Relaxed surfaces of MgTaN2 (P63/mmc)

Miller indices refer to the conventional cell with roughly a = 3.0 Å, c = 10.3 Å. A slab's termination, or an adsorbate's site, needn't be the most stable one. Unless it was free, the lattice is the bulk crystal's, which may come from another functional.

A (10-10) slab (8 Mg, 16 N and 8 Ta atoms), relaxed in r2SCAN:
32
Lattice="3.0102 0 0 0 10.5305 0 0 0 26.1967" pbc="T T F"
Ta 1.505 2.633 7.767
N 0 1.306 8.255
N 0 3.959 8.255
Mg 1.505 5.282 9.245
Mg 1.505 10.514 9.245
N 0 6.573 10.056
N 0 9.223 10.056
Ta 0 2.633 10.193
Ta 1.505 7.898 10.72
N 1.505 1.324 10.973
N 1.505 3.941 10.973
Mg 0 5.288 11.81
Mg 0 10.507 11.81
N 1.505 6.639 12.566
N 1.505 9.157 12.566
Ta 1.505 2.633 12.688
Ta 0 7.898 13.508
N 0 1.374 13.631
N 0 3.892 13.631
Mg 1.505 0.023 14.387
Mg 1.505 5.242 14.387
N 0 6.589 15.224
N 0 9.206 15.224
Ta 0 2.633 15.477
Ta 1.505 7.898 16.003
N 1.505 1.308 16.141
N 1.505 3.958 16.141
Mg 0 0.017 16.952
Mg 0 5.249 16.952
N 1.505 6.571 17.942
N 1.505 9.225 17.942
Ta 0 7.898 18.429

A (10-11) slab (20 Mg, 40 N and 20 Ta atoms, net moment 3 μB), relaxed in r2SCAN:
80
Lattice="6.0205 0 0 1.5051 10.8484 0 0 0 27.5528" pbc="T T F"
Mg 6.021 5.313 7.709
Ta 1.519 2.189 7.888
Ta 4.497 2.225 7.891
N 3.01 0.807 8.072
N 6.016 0.837 8.086
N 6.02 3.434 8.632
N 3.007 3.343 8.704
N 1.472 6.223 8.696
N 4.549 6.222 8.697
Mg 3.009 10.146 8.779
Mg 6.023 10.227 8.75
N 1.484 8.781 9.262
N 4.536 8.779 9.266
Ta 3.01 7.106 9.502
Ta 6.02 7.508 9.676
Mg 1.526 4.515 9.968
Mg 4.494 4.519 9.974
Ta 3.009 1.691 10.289
Ta 6.019 1.698 10.29
N 1.504 0.246 10.745
N 4.515 0.255 10.746
N 3.009 5.608 11.072
N 6.021 5.62 11.123
N 1.503 2.793 11.337
N 4.516 2.797 11.337
Mg 1.53 9.595 11.282
Mg 4.49 9.594 11.283
N 3.01 8.045 11.713
N 6.021 8.083 11.712
Ta 1.509 6.61 12.307
Ta 4.512 6.611 12.309
Mg 3.01 3.846 12.521
Mg 6.021 3.866 12.51
Ta 1.503 1.102 12.739
Ta 4.517 1.102 12.737
N 1.509 10.463 13.299
N 4.511 10.462 13.3
N 1.511 4.944 13.628
N 4.51 4.946 13.628
Mg 3.01 8.959 13.772
Mg 6.021 8.979 13.781
N 3.015 2.144 13.925
N 6.015 2.145 13.925
N 1.501 7.475 14.253
N 4.52 7.476 14.253
Ta 3.008 5.988 14.816
Ta 6.023 5.988 14.813
Mg 1.505 3.223 15.043
Mg 4.516 3.244 15.031
Ta 3.014 0.478 15.244
Ta 6.016 0.479 15.246
N 3.01 9.855 15.841
N 6.021 9.893 15.84
N 3.01 4.293 16.216
N 6.022 4.297 16.216
Mg 1.48 8.343 16.271
Mg 4.541 8.344 16.27
N 1.505 1.47 16.43
N 4.516 1.482 16.481
N 3.01 6.835 16.807
N 6.022 6.844 16.808
Ta 1.507 5.392 17.263
Ta 4.516 5.398 17.264
Mg 3.032 2.571 17.578
Mg 6 2.575 17.584
Ta 3.01 10.431 17.876
Ta 6.02 10.833 18.051
N 1.526 9.157 18.29
N 4.494 9.159 18.287
N 4.519 3.746 18.849
Mg 3.008 7.711 18.803
Mg 6.022 7.792 18.773
N 2.977 0.868 18.856
N 6.053 0.867 18.857
N 1.506 3.656 18.921
N 1.509 6.253 19.467
N 4.515 6.283 19.481
Ta 3.029 4.864 19.661
Ta 6.007 4.9 19.665
Mg 1.505 1.777 19.844

A (10-13) slab (20 Mg, 40 N and 20 Ta atoms, net moment 4.7 μB), relaxed in r2SCAN:
80
Lattice="6.0205 0 0 1.5051 13.1171 0 0 0 25.3644" pbc="T T F"
Mg 6.025 4.04 7.637
N 3.011 1.683 8.044
N 6.021 1.966 8.14
N 3.011 8.274 8.179
N 6.019 8.415 8.381
Ta 1.462 6.998 8.509
Ta 4.558 6.989 8.507
Mg 1.492 10.142 8.456
Mg 4.528 10.119 8.461
N 2.984 11.695 8.514
N 6.049 11.711 8.508
Ta 3.011 0.056 8.819
Ta 6.021 0.166 8.784
N 1.465 4.903 8.863
N 4.558 4.903 8.856
Mg 1.575 2.638 9.424
Mg 4.446 2.639 9.421
N 1.492 0.513 10.238
N 4.529 0.516 10.242
Ta 3.011 5.259 10.356
Ta 6.019 5.26 10.43
N 1.508 6.928 10.476
N 4.514 6.932 10.473
N 4.509 10.067 10.633
Mg 3.012 8.507 10.685
Mg 6.017 8.527 10.68
N 1.51 10.026 10.656
Ta 2.983 11.545 10.849
Ta 6.058 11.55 10.851
N 3.013 3.216 10.951
N 6.016 3.235 10.978
Mg 3.013 1.145 11.671
Mg 6.02 1.164 11.665
N 4.515 12.129 12.215
N 1.503 12.121 12.255
Ta 4.513 3.77 12.448
Ta 1.51 3.771 12.451
N 3.013 5.323 12.53
N 6.016 5.337 12.56
Mg 1.505 6.9 12.682
Mg 4.515 6.9 12.682
N 3.015 8.462 12.804
N 6.017 8.477 12.835
Ta 1.5 10.029 12.913
Ta 4.518 10.029 12.917
N 1.507 1.679 13.109
N 4.516 1.67 13.149
Mg 3.011 12.635 13.7
Mg 6.018 12.654 13.694
N 3.015 10.564 14.386
N 6.018 10.583 14.413
Ta 2.973 2.249 14.514
Ta 6.048 2.254 14.515
N 4.522 3.732 14.731
N 1.501 3.774 14.709
Mg 3.014 5.273 14.685
Mg 6.019 5.292 14.679
N 1.502 6.872 14.889
N 4.517 6.868 14.891
Ta 3.012 8.54 14.935
Ta 6.02 8.54 15.008
N 2.996 0.166 15.122
N 6.034 0.17 15.126
Mg 1.435 11.162 15.941
Mg 4.585 11.16 15.944
Ta 4.515 0.627 16.545
N 1.545 8.897 16.502
N 4.473 8.896 16.508
Ta 1.505 0.516 16.581
N 2.982 2.089 16.856
N 6.046 2.105 16.851
Mg 1.518 3.657 16.909
Mg 4.503 3.68 16.903
Ta 1.548 6.801 16.855
Ta 4.473 6.81 16.858
N 3.011 5.385 16.984
N 6.02 5.526 17.185
N 3.009 11.833 17.224
N 6.02 12.116 17.32
Mg 3.006 9.759 17.727

A (20-21) slab (16 Mg, 32 N and 16 Ta atoms, net moment 3.3 μB), relaxed in r2SCAN with the first 27 atoms held:
64
Lattice="3.0102 0 0 1.5051 21.2218 0 0 0 26.758" pbc="T T F"
Ta 3.01 12.636 11.331
Mg 1.505 20.581 11.439
Ta 1.505 7.304 11.546
N 3.01 16.579 11.819
N 1.505 11.247 12.034
Mg 3.01 4.585 12.085
N 3.01 19.144 12.136
N 1.505 13.812 12.352
Ta 1.505 1.865 12.624
Mg 3.01 9.81 12.732
Ta 1.505 17.755 12.84
N 1.505 5.808 13.112
N 3.01 0.476 13.328
N 1.505 8.373 13.43
Mg 3.01 15.036 13.379
N 3.01 3.041 13.646
Ta 1.505 12.316 13.918
Mg 3.01 20.261 14.026
Ta 3.01 6.984 14.134
N 1.505 16.259 14.406
N 3.01 10.927 14.622
Mg 1.505 4.265 14.673
N 1.505 18.824 14.724
N 3.01 13.492 14.939
Ta 3.01 1.545 15.212
Mg 1.505 9.49 15.319
Ta 3.01 17.435 15.427
Ta 1.505 2.509 7.734
N 3.01 1.118 8.052
N 3.01 3.752 8.396
Mg 3.01 15.808 8.383
Ta 1.505 12.804 8.922
Mg 3.01 20.885 8.888
N 3.01 11.479 9.302
N 1.505 16.853 9.277
Mg 1.505 4.985 9.596
N 3.01 14.102 9.627
N 1.505 19.504 9.583
Ta 3.01 2.184 10.121
Mg 1.505 10.012 10.237
Ta 3.01 18.139 10.157
N 3.01 6.09 10.623
N 1.505 0.791 10.733
Mg 1.505 15.385 10.847
N 3.01 8.707 10.948
N 1.505 3.364 11.06
N 3.01 5.456 15.687
N 1.505 0.142 15.804
N 3.01 7.999 16.019
N 1.505 2.745 16.123
Mg 1.505 14.639 16.083
Mg 1.505 20.055 16.544
Ta 1.505 6.618 16.648
Ta 3.01 11.901 16.71
N 3.01 16.004 17.13
Mg 3.01 3.832 17.169
N 1.505 10.401 17.231
N 1.505 12.991 17.271
N 3.01 18.605 17.427
Ta 1.505 17.23 17.795
Mg 3.01 9.141 17.9
N 1.505 5.016 18.343
N 1.505 7.624 18.736
Ta 3.01 6.266 19.033
